Relaxed structures: HfTi4MoSi4

In HfTi4MoSi4, every Ti atom was replaced by Zr or Ta. Each began in the structure of HfTi4MoSi4, and the atoms and the lattice relaxed within its symmetry.

HfTi4MoSi4 (P4/m), relaxed in BEEF-vdW (VASP):
{"group": "P4/m", "cell": {"a": 6.731, "c": 3.404}, "sites": [["Hf", "1a", 0, 0, 0], ["Mo", "1c", 0.5, 0.5, 0], ["Si", "4j", 0.1276, 0.6232, 0], ["Ti", "4k", 0.1794, 0.3335, 0.5]]}

HfZr4MoSi4 (P4/m), relaxed in PBEsol (VASP):
{"group": "P4/m", "cell": {"a": 6.851, "c": 3.7}, "sites": [["Hf", "1a", 0, 0, 0], ["Mo", "1c", 0.5, 0.5, 0], ["Si", "4j", 0.1268, 0.6235, 0], ["Zr", "4k", 0.1809, 0.3311, 0.5]]}

HfZr4MoSi4 (P4/m), relaxed in BEEF-vdW (VASP):
{"group": "P4/m", "cell": {"a": 6.903, "c": 3.742}, "sites": [["Hf", "1a", 0, 0, 0], ["Mo", "1c", 0.5, 0.5, 0], ["Si", "4j", 0.1261, 0.6233, 0], ["Zr", "4k", 0.181, 0.3311, 0.5]]}

HfTa4MoSi4 (P4/m), relaxed in PBEsol (VASP):
{"group": "P4/m", "cell": {"a": 6.687, "c": 3.473}, "sites": [["Hf", "1a", 0, 0, 0], ["Mo", "1c", 0.5, 0.5, 0], ["Si", "4j", 0.1336, 0.6233, 0], ["Ta", "4k", 0.1703, 0.3309, 0.5]]}

HfTa4MoSi4 (P4/m), relaxed in BEEF-vdW (VASP):
{"group": "P4/m", "cell": {"a": 6.736, "c": 3.508}, "sites": [["Hf", "1a", 0, 0, 0], ["Mo", "1c", 0.5, 0.5, 0], ["Si", "4j", 0.133, 0.6233, 0], ["Ta", "4k", 0.1704, 0.331, 0.5]]}

HfZr4MoSi4 (P4/m), held on the lattice of HfTi4MoSi4, relaxed in r2SCAN (VASP):
{"group": "P4/m", "cell": {"a": 6.707, "c": 3.412}, "sites": [["Hf", "1a", 0, 0, 0], ["Mo", "1c", 0.5, 0.5, 0], ["Si", "4j", 0.1222, 0.6231, 0], ["Zr", "4k", 0.1826, 0.3301, 0.5]]}

HfZr4MoSi4 (P4/m), held on the lattice of HfTi4MoSi4, relaxed in PBEsol (VASP):
{"group": "P4/m", "cell": {"a": 6.682, "c": 3.367}, "sites": [["Hf", "1a", 0, 0, 0], ["Mo", "1c", 0.5, 0.5, 0], ["Si", "4j", 0.1229, 0.6231, 0], ["Zr", "4k", 0.1822, 0.3298, 0.5]]}

HfZr4MoSi4 (P4/m), held on the lattice of HfTi4MoSi4, relaxed in BEEF-vdW (VASP):
{"group": "P4/m", "cell": {"a": 6.731, "c": 3.404}, "sites": [["Hf", "1a", 0, 0, 0], ["Mo", "1c", 0.5, 0.5, 0], ["Si", "4j", 0.1223, 0.623, 0], ["Zr", "4k", 0.1823, 0.3299, 0.5]]}
